Relaxed surfaces of La4Al3O10 (I4/mmm)

Miller indices refer to the conventional cell with roughly a = 3.8 Å, c = 27.9 Å. A slab's termination, or an adsorbate's site, needn't be the most stable one. Unless it was free, the lattice is the bulk crystal's, which may come from another functional.

A (001) slab (6 Al, 8 La and 20 O atoms), relaxed in RPBE:
34
Lattice="5.4245 0 0 0 5.4245 0 0 0 27.3782" pbc="T T F"
La 2.757 0.043 7.934
O 5.179 0.238 7.865
O 2.952 2.465 7.865
La 5.374 2.66 7.934
O 1.353 4.064 9.498
O 1.353 1.352 9.781
Al 2.711 2.707 9.786
O 4.066 4.064 9.781
Al 5.42 5.421 9.786
O 4.066 1.352 10.121
La 5.422 2.708 11.747
O 2.515 2.902 11.73
O 0.192 5.225 11.73
La 2.71 5.42 11.747
O 4.066 1.352 13.401
O 1.353 1.352 13.668
Al 2.709 2.708 13.668
O 4.066 4.064 13.668
Al 5.422 5.42 13.668
O 1.353 4.064 13.936
O 5.227 0.19 15.606
O 2.904 2.513 15.606
La 5.422 2.708 15.59
La 2.709 5.42 15.59
O 1.353 4.064 17.216
O 1.353 1.352 17.556
Al 2.708 2.709 17.55
O 4.066 4.064 17.556
Al 5.423 5.419 17.55
O 4.066 1.352 17.838
La 0.045 2.755 19.403
La 2.662 5.373 19.403
O 2.467 2.95 19.472
O 0.239 5.178 19.472

A (001) slab with N added as an adsorbate (6 Al, 8 La, 1 N and 20 O atoms), relaxed in RPBE with the first 24 atoms held:
35
Lattice="5.4245 0 0 0 5.4245 0 0 0 27.3782" pbc="T T F"
O 5.179 0.238 6.615
O 2.952 2.465 6.615
La 2.757 0.043 6.684
La 5.374 2.66 6.684
O 1.353 4.064 8.248
O 1.353 1.352 8.531
Al 2.711 2.707 8.536
O 4.066 4.064 8.531
Al 5.42 5.421 8.536
O 4.066 1.352 8.871
La 5.422 2.708 10.497
O 2.515 2.902 10.48
O 0.192 5.225 10.48
La 2.71 5.42 10.497
O 4.066 1.352 12.151
O 1.353 1.352 12.418
Al 2.709 2.708 12.418
O 4.066 4.064 12.418
Al 5.422 5.42 12.418
O 1.353 4.064 12.686
La 5.422 2.708 14.34
La 2.709 5.42 14.34
O 5.227 0.19 14.356
O 2.904 2.513 14.356
O 1.372 4.058 16.016
Al 2.699 2.718 16.239
O 1.353 1.352 16.271
O 4.08 4.05 16.268
Al 5.419 5.422 16.324
O 4.041 1.362 16.543
La 2.638 0.151 18.221
La 5.26 2.773 18.219
O 0.169 5.248 18.245
O 2.525 2.897 18.284
N 3.325 2.088 19.367

A (001) slab with H added as an adsorbate (6 Al, 1 H, 8 La and 20 O atoms), relaxed in RPBE with the first 24 atoms held:
35
Lattice="5.4245 0 0 0 5.4245 0 0 0 27.3782" pbc="T T F"
O 5.179 0.238 6.615
O 2.952 2.465 6.615
La 2.757 0.043 6.684
La 5.374 2.66 6.684
O 1.353 4.064 8.248
O 1.353 1.352 8.531
Al 2.711 2.707 8.536
O 4.066 4.064 8.531
Al 5.42 5.421 8.536
O 4.066 1.352 8.871
La 5.422 2.708 10.497
O 2.515 2.902 10.48
O 0.192 5.225 10.48
La 2.71 5.42 10.497
O 4.066 1.352 12.151
O 1.353 1.352 12.418
Al 2.709 2.708 12.418
O 4.066 4.064 12.418
Al 5.422 5.42 12.418
O 1.353 4.064 12.686
La 5.422 2.708 14.34
La 2.709 5.42 14.34
O 5.227 0.19 14.356
O 2.904 2.513 14.356
O 1.353 4.063 15.912
O 1.354 1.351 16.312
Al 2.689 2.728 16.309
O 4.065 4.065 16.312
Al 0.017 5.4 16.309
O 4.066 1.352 16.599
La 0.003 2.713 18.188
O 2.418 2.999 18.205
O 0.289 5.129 18.205
La 2.705 5.416 18.188
H 4.067 1.352 19.7

A (001) slab with OH added as an adsorbate (6 Al, 1 H, 8 La and 21 O atoms), relaxed in RPBE with the first 24 atoms held:
36
Lattice="5.4245 0 0 0 5.4245 0 0 0 27.3782" pbc="T T F"
O 5.179 0.238 6.615
O 2.952 2.465 6.615
La 2.757 0.043 6.684
La 5.374 2.66 6.684
O 1.353 4.064 8.248
O 1.353 1.352 8.531
Al 2.711 2.707 8.536
O 4.066 4.064 8.531
Al 5.42 5.421 8.536
O 4.066 1.352 8.871
La 5.422 2.708 10.497
O 2.515 2.902 10.48
O 0.192 5.225 10.48
La 2.71 5.42 10.497
O 4.066 1.352 12.151
O 1.353 1.352 12.418
Al 2.709 2.708 12.418
O 4.066 4.064 12.418
Al 5.422 5.42 12.418
O 1.353 4.064 12.686
La 5.422 2.708 14.34
La 2.709 5.42 14.34
O 5.227 0.19 14.356
O 2.904 2.513 14.356
O 1.35 4.061 15.91
O 1.355 1.354 16.309
Al 2.687 2.731 16.307
O 4.057 4.071 16.309
Al 0.02 5.398 16.309
O 4.066 1.359 16.598
La 5.422 2.702 18.192
O 2.411 3.006 18.218
O 0.288 5.129 18.197
La 2.718 5.423 18.191
O 4.079 1.341 19.843
H 3.474 1.947 20.303

A (001) slab with OH added as an adsorbate (6 Al, 1 H, 8 La and 21 O atoms), relaxed in RPBE with the first 24 atoms held:
36
Lattice="5.4245 0 0 0 5.4245 0 0 0 27.3782" pbc="T T F"
O 5.179 0.238 6.615
O 2.952 2.465 6.615
La 2.757 0.043 6.684
La 5.374 2.66 6.684
O 1.353 4.064 8.248
O 1.353 1.352 8.531
Al 2.711 2.707 8.536
O 4.066 4.064 8.531
Al 5.42 5.421 8.536
O 4.066 1.352 8.871
La 5.422 2.708 10.497
O 2.515 2.902 10.48
O 0.192 5.225 10.48
La 2.71 5.42 10.497
O 4.066 1.352 12.151
O 1.353 1.352 12.418
Al 2.709 2.708 12.418
O 4.066 4.064 12.418
Al 5.422 5.42 12.418
O 1.353 4.064 12.686
La 5.422 2.708 14.34
La 2.709 5.42 14.34
O 5.227 0.19 14.356
O 2.904 2.513 14.356
O 1.382 4.092 15.956
O 1.289 1.413 16.285
Al 2.711 2.712 16.304
O 4.127 4 16.285
Al 0.002 5.422 16.304
O 4.029 1.316 16.604
La 0.074 2.784 18.086
O 2.434 2.948 18.21
O 0.237 5.145 18.21
La 2.694 5.405 18.305
O 3.27 0.554 20.351
H 3.374 0.651 21.306

A (001) slab with La2O4 beyond the crystal's formula (6 Al, 10 La and 24 O atoms), relaxed in r2SCAN:
40
Lattice="3.7794 0 0 0 7.5589 0 0 0 32.0706" pbc="T T F"
La 0 0 7.851
O 1.89 1.406 8.2
O 1.89 6.153 8.2
O 0 0 10.22
O 0 3.779 10.345
La 1.89 1.958 10.384
La 1.89 5.6 10.384
Al 0 0 12.21
O 1.89 0 12.192
O 0 1.879 12.24
Al 0 3.779 12.25
O 0 5.68 12.24
O 1.89 3.779 12.304
O 0 0 14.128
La 1.89 1.888 14.141
O 0 3.779 14.145
La 1.89 5.671 14.141
Al 0 0 16.035
O 1.89 0 16.035
O 0 1.887 16.035
Al 0 3.779 16.035
O 1.89 3.779 16.035
O 0 5.672 16.035
O 0 0 17.943
La 1.89 1.888 17.929
O 0 3.779 17.926
La 1.89 5.671 17.929
O 0 1.879 19.83
Al 0 3.779 19.821
O 1.89 3.779 19.766
O 0 5.68 19.83
Al 0 0 19.86
O 1.89 0 19.878
La 1.89 1.958 21.687
O 0 3.779 21.725
La 1.89 5.6 21.687
O 0 0 21.85
O 1.89 1.406 23.871
O 1.89 6.153 23.871
La 0 0 24.22

A (001) slab with O added as an adsorbate (6 Al, 8 La and 21 O atoms), relaxed in RPBE with the first 24 atoms held:
35
Lattice="5.4245 0 0 0 5.4245 0 0 0 27.3782" pbc="T T F"
O 5.179 0.238 6.615
O 2.952 2.465 6.615
La 2.757 0.043 6.684
La 5.374 2.66 6.684
O 1.353 4.064 8.248
O 1.353 1.352 8.531
Al 2.711 2.707 8.536
O 4.066 4.064 8.531
Al 5.42 5.421 8.536
O 4.066 1.352 8.871
La 5.422 2.708 10.497
O 2.515 2.902 10.48
O 0.192 5.225 10.48
La 2.71 5.42 10.497
O 4.066 1.352 12.151
O 1.353 1.352 12.418
Al 2.709 2.708 12.418
O 4.066 4.064 12.418
Al 5.422 5.42 12.418
O 1.353 4.064 12.686
La 5.422 2.708 14.34
La 2.709 5.42 14.34
O 5.227 0.19 14.356
O 2.904 2.513 14.356
O 1.354 4.065 15.866
O 1.353 1.352 16.236
O 4.067 4.062 16.236
Al 2.683 2.734 16.31
Al 0.023 5.393 16.31
O 4.065 1.35 16.555
O 2.434 2.987 18.183
O 0.275 5.143 18.184
La 2.767 0.053 18.251
La 5.357 2.645 18.253
O 4.062 1.352 19.592

A (001) slab with CO added as an adsorbate (6 Al, 1 C, 8 La and 21 O atoms), relaxed in RPBE with the first 24 atoms held:
36
Lattice="5.4245 0 0 0 5.4245 0 0 0 27.3782" pbc="T T F"
O 5.179 0.238 6.615
O 2.952 2.465 6.615
La 2.757 0.043 6.684
La 5.374 2.66 6.684
O 1.353 4.064 8.248
O 1.353 1.352 8.531
Al 2.711 2.707 8.536
O 4.066 4.064 8.531
Al 5.42 5.421 8.536
O 4.066 1.352 8.871
La 5.422 2.708 10.497
O 2.515 2.902 10.48
O 0.192 5.225 10.48
La 2.71 5.42 10.497
O 4.066 1.352 12.151
O 1.353 1.352 12.418
Al 2.709 2.708 12.418
O 4.066 4.064 12.418
Al 5.422 5.42 12.418
O 1.353 4.064 12.686
La 5.422 2.708 14.34
La 2.709 5.42 14.34
O 5.227 0.19 14.356
O 2.904 2.513 14.356
O 1.381 4.091 15.949
O 1.318 1.38 16.282
Al 2.699 2.71 16.31
O 4.095 4.028 16.284
Al 0 5.41 16.31
O 4.029 1.315 16.56
La 5.42 2.707 18.176
O 2.465 2.951 18.215
O 0.241 5.178 18.216
La 2.679 5.391 18.194
C 4.144 1.456 20.15
O 3.416 0.729 20.757

A (001) slab with CO added as an adsorbate (6 Al, 1 C, 8 La and 21 O atoms), relaxed in RPBE with the first 24 atoms held:
36
Lattice="5.4245 0 0 0 5.4245 0 0 0 27.3782" pbc="T T F"
O 5.179 0.238 6.615
O 2.952 2.465 6.615
La 2.757 0.043 6.684
La 5.374 2.66 6.684
O 1.353 4.064 8.248
O 1.353 1.352 8.531
Al 2.711 2.707 8.536
O 4.066 4.064 8.531
Al 5.42 5.421 8.536
O 4.066 1.352 8.871
La 5.422 2.708 10.497
O 2.515 2.902 10.48
O 0.192 5.225 10.48
La 2.71 5.42 10.497
O 4.066 1.352 12.151
O 1.353 1.352 12.418
Al 2.709 2.708 12.418
O 4.066 4.064 12.418
Al 5.422 5.42 12.418
O 1.353 4.064 12.686
La 5.422 2.708 14.34
La 2.709 5.42 14.34
O 5.227 0.19 14.356
O 2.904 2.513 14.356
O 1.455 4.167 15.98
O 4.202 3.911 16.212
Al 2.71 2.722 16.312
Al 5.396 5.392 16.316
O 1.217 1.465 16.358
O 3.936 1.226 16.574
La 5.408 2.717 18.168
O 2.551 3.01 18.211
O 0.132 5.112 18.23
La 2.624 5.417 18.247
C 2.696 1.467 20.463
O 2.691 2.165 21.407

A (001) slab with Cl added as an adsorbate (6 Al, 1 Cl, 8 La and 20 O atoms), relaxed in RPBE with the first 24 atoms held:
35
Lattice="5.4245 0 0 0 5.4245 0 0 0 27.3782" pbc="T T F"
O 5.179 0.238 6.615
O 2.952 2.465 6.615
La 2.757 0.043 6.684
La 5.374 2.66 6.684
O 1.353 4.064 8.248
O 1.353 1.352 8.531
Al 2.711 2.707 8.536
O 4.066 4.064 8.531
Al 5.42 5.421 8.536
O 4.066 1.352 8.871
La 5.422 2.708 10.497
O 2.515 2.902 10.48
O 0.192 5.225 10.48
La 2.71 5.42 10.497
O 4.066 1.352 12.151
O 1.353 1.352 12.418
Al 2.709 2.708 12.418
O 4.066 4.064 12.418
Al 5.422 5.42 12.418
O 1.353 4.064 12.686
La 5.422 2.708 14.34
La 2.709 5.42 14.34
O 5.227 0.19 14.356
O 2.904 2.513 14.356
O 1.353 4.064 15.91
O 1.353 1.352 16.306
Al 2.695 2.722 16.302
O 4.065 4.064 16.306
Al 0.011 5.406 16.302
O 4.065 1.352 16.627
La 0.031 2.741 18.2
O 2.408 3.009 18.188
O 0.299 5.118 18.188
La 2.676 5.387 18.2
Cl 4.065 1.352 20.394

A (001) slab with C added as an adsorbate (6 Al, 1 C, 8 La and 20 O atoms), relaxed in RPBE with the first 24 atoms held:
35
Lattice="5.4245 0 0 0 5.4245 0 0 0 27.3782" pbc="T T F"
O 5.179 0.238 6.615
O 2.952 2.465 6.615
La 2.757 0.043 6.684
La 5.374 2.66 6.684
O 1.353 4.064 8.248
O 1.353 1.352 8.531
Al 2.711 2.707 8.536
O 4.066 4.064 8.531
Al 5.42 5.421 8.536
O 4.066 1.352 8.871
La 5.422 2.708 10.497
O 2.515 2.902 10.48
O 0.192 5.225 10.48
La 2.71 5.42 10.497
O 4.066 1.352 12.151
O 1.353 1.352 12.418
Al 2.709 2.708 12.418
O 4.066 4.064 12.418
Al 5.422 5.42 12.418
O 1.353 4.064 12.686
La 5.422 2.708 14.34
La 2.709 5.42 14.34
O 5.227 0.19 14.356
O 2.904 2.513 14.356
O 1.385 4.093 15.957
O 4.076 4.044 16.146
Al 2.722 2.732 16.221
Al 5.396 5.382 16.341
O 1.327 1.398 16.388
O 4.034 1.355 16.589
O 2.62 3.083 18.176
O 0.098 5.099 18.237
La 2.636 0.042 18.252
La 5.387 2.635 18.316
C 2.609 2.194 19.274

A (001) slab with C added as an adsorbate (6 Al, 1 C, 8 La and 20 O atoms), relaxed in RPBE with the first 24 atoms held:
35
Lattice="5.4245 0 0 0 5.4245 0 0 0 27.3782" pbc="T T F"
O 5.179 0.238 6.615
O 2.952 2.465 6.615
La 2.757 0.043 6.684
La 5.374 2.66 6.684
O 1.353 4.064 8.248
O 1.353 1.352 8.531
Al 2.711 2.707 8.536
O 4.066 4.064 8.531
Al 5.42 5.421 8.536
O 4.066 1.352 8.871
La 5.422 2.708 10.497
O 2.515 2.902 10.48
O 0.192 5.225 10.48
La 2.71 5.42 10.497
O 4.066 1.352 12.151
O 1.353 1.352 12.418
Al 2.709 2.708 12.418
O 4.066 4.064 12.418
Al 5.422 5.42 12.418
O 1.353 4.064 12.686
La 5.422 2.708 14.34
La 2.709 5.42 14.34
O 5.227 0.19 14.356
O 2.904 2.513 14.356
O 1.362 4.055 15.965
Al 2.703 2.714 16.222
O 1.36 1.346 16.251
O 4.071 4.057 16.251
Al 0.003 5.414 16.331
O 4.047 1.37 16.585
O 2.45 2.967 18.17
O 0.192 5.226 18.24
La 2.685 0.071 18.279
La 5.346 2.733 18.279
C 3.045 2.372 19.341
